Relaxed structures: Fd-3m LaRu2(111) on Im-3m W(111)

3 cells of LaRu2(111) on 4 of W(111), with [11-2] along [10-1]; the film is strained by −4.7% and −4.7% in the plane and +7.4% along its normal. The learned potential PET-MAD placed the film on the substrate, for up to three pairs of terminations. DFT then relaxed up to 6 Å on each side of the interface, with the rest of the substrate held and the rest of the film rigid, and the same atoms of each slab alone.

The interface (18 La, 36 Ru and 52 W atoms), relaxed in r2SCAN+rVV10:
106
Lattice="8.9346 0 0 -4.4673 7.7376 0 0 0 40.32" pbc="T T F"
W -2.229 3.865 7.43
W 2.238 3.865 7.43
W -4.463 7.734 7.43
W 0.005 7.734 7.43
W 2.24 1.286 8.16
W 6.708 1.286 8.16
W 0.007 5.154 8.16
W 4.474 5.154 8.16
W 0.004 2.573 8.947
W 4.471 2.573 8.947
W -2.229 6.442 8.947
W 2.238 6.442 8.947
W -2.23 3.867 9.917
W 2.238 3.867 9.917
W -4.463 7.735 9.917
W 0.004 7.735 9.917
W 2.237 1.288 10.833
W 6.704 1.288 10.833
W 0.003 5.157 10.833
W 4.47 5.157 10.833
W 0.002 2.579 11.743
W 4.469 2.579 11.743
W -2.232 6.447 11.743
W 2.235 6.447 11.743
W 0 0 12.666
W 4.467 0 12.666
W -2.234 3.869 12.666
W 2.234 3.869 12.666
W 2.234 1.283 13.58
W 6.705 1.282 13.568
W 0.004 5.16 13.61
W 4.471 5.164 13.607
W 0.013 2.591 14.495
W 4.473 2.59 14.496
W -2.223 6.441 14.484
W 2.235 6.439 14.489
W 4.482 0.016 15.401
W 8.929 0.004 15.383
W 6.701 3.847 15.394
W 2.253 3.86 15.41
W 6.7 1.292 16.25
W 2.264 1.292 16.264
W 4.476 5.166 16.349
W 0.021 5.173 16.364
W 0.029 2.614 17.216
W -2.216 6.391 17.159
W 4.477 2.594 17.297
W 2.228 6.403 17.259
W 0.013 0.099 17.93
W 4.515 0.07 18.088
W 2.287 3.811 18.139
W 6.693 3.769 18.102
Ru 6.752 1.225 18.82
Ru 2.303 1.055 18.87
La 4.661 5.66 19.723
La -0.279 5.365 19.773
Ru 3.207 3.095 20.332
Ru 1.998 6.91 20.434
Ru 4.551 0.902 20.541
Ru 6.005 3.237 20.525
La 0.3 1.871 20.561
Ru 2.421 0.026 21.573
Ru 2.051 4.651 21.747
Ru 6.697 1.222 21.986
Ru -2.499 5.441 22.047
Ru -0.634 3.727 22.113
Ru 3.969 6.725 22.148
La 4.409 3.685 23.189
La 0.132 6.685 23.243
La 0.226 1.369 23.806
Ru 1.518 4.017 24.195
Ru 6.084 1.326 24.282
Ru -2.922 6.464 24.258
La 3.033 6.411 24.83
La 3.082 1.32 24.922
La -1.471 3.984 24.874
Ru 0.785 0.053 26.62
Ru 5.252 0.051 26.608
Ru 7.479 1.335 26.61
Ru 0.784 2.63 26.608
Ru 5.253 2.632 26.62
Ru 3.011 3.915 26.61
Ru 0.786 5.212 26.62
Ru 5.252 5.21 26.608
Ru -1.456 6.494 26.61
La 3.021 1.336 28.366
La -1.446 3.915 28.366
La 3.021 6.495 28.366
Ru 0.036 1.331 29.017
Ru 4.503 3.91 29.017
Ru 0.036 6.489 29.017
La 5.992 1.335 29.544
La 1.525 3.915 29.544
La -2.942 6.494 29.544
Ru 3.76 0.047 31.349
Ru 8.228 0.035 31.346
Ru 1.543 1.335 31.35
Ru -0.707 2.627 31.349
Ru 3.761 2.615 31.346
Ru 6.011 3.914 31.35
Ru -0.706 5.194 31.346
Ru 3.76 5.206 31.349
Ru 1.543 6.493 31.35
La 5.997 1.346 32.967
La 1.53 3.925 32.967
La -2.937 6.504 32.967

The strained slab of Fd-3m LaRu2(111) alone (18 La and 36 Ru atoms), relaxed in r2SCAN+rVV10:
54
Lattice="8.9346 0 0 -4.4673 7.7376 0 0 0 26.88" pbc="T T F"
Ru 5.898 0.588 6.823
Ru 3.55 1.248 6.762
La 3.76 4.717 6.809
La -0.86 6.129 6.9
La 0.327 1.616 7.052
Ru 5.449 2.934 7.802
Ru 2.027 6.549 8.29
Ru 2.768 2.634 8.695
Ru -1.035 3.637 8.659
Ru 2.196 0.082 8.818
Ru 4.622 0.839 9.006
Ru 1.228 4.359 9.031
Ru -2.8 5.223 8.951
Ru 4.325 6.888 8.979
Ru 7.109 1.29 9.12
La 4.477 3.767 10.665
La -0.195 6.345 10.701
La 0.33 1.486 10.808
Ru -3.052 6.402 11.319
Ru 5.97 1.24 11.389
Ru 1.622 3.939 11.456
La 2.996 6.509 11.847
La -1.47 3.802 11.988
La 3.097 1.212 12.062
Ru 7.518 1.242 13.747
Ru 0.824 2.537 13.744
Ru 3.051 3.822 13.747
Ru 5.291 5.116 13.744
Ru -1.417 6.401 13.747
Ru 0.824 7.696 13.744
Ru 5.292 2.539 13.756
Ru 0.825 5.118 13.756
Ru -3.643 7.697 13.756
La 3.06 1.243 15.503
La -1.407 3.822 15.503
La 3.06 6.401 15.503
Ru 0.075 1.238 16.154
Ru 4.543 3.817 16.154
Ru 0.075 6.396 16.154
La 6.032 1.242 16.68
La 1.564 3.821 16.68
La -2.903 6.401 16.68
Ru 1.583 1.242 18.486
Ru -0.668 2.534 18.486
Ru 3.8 2.522 18.483
Ru 6.05 3.821 18.486
Ru -0.667 5.101 18.483
Ru 3.799 5.113 18.486
Ru 1.583 6.4 18.486
Ru -0.668 7.692 18.486
Ru 3.8 7.68 18.483
La 6.037 1.253 20.104
La 1.569 3.832 20.104
La -2.898 6.411 20.104
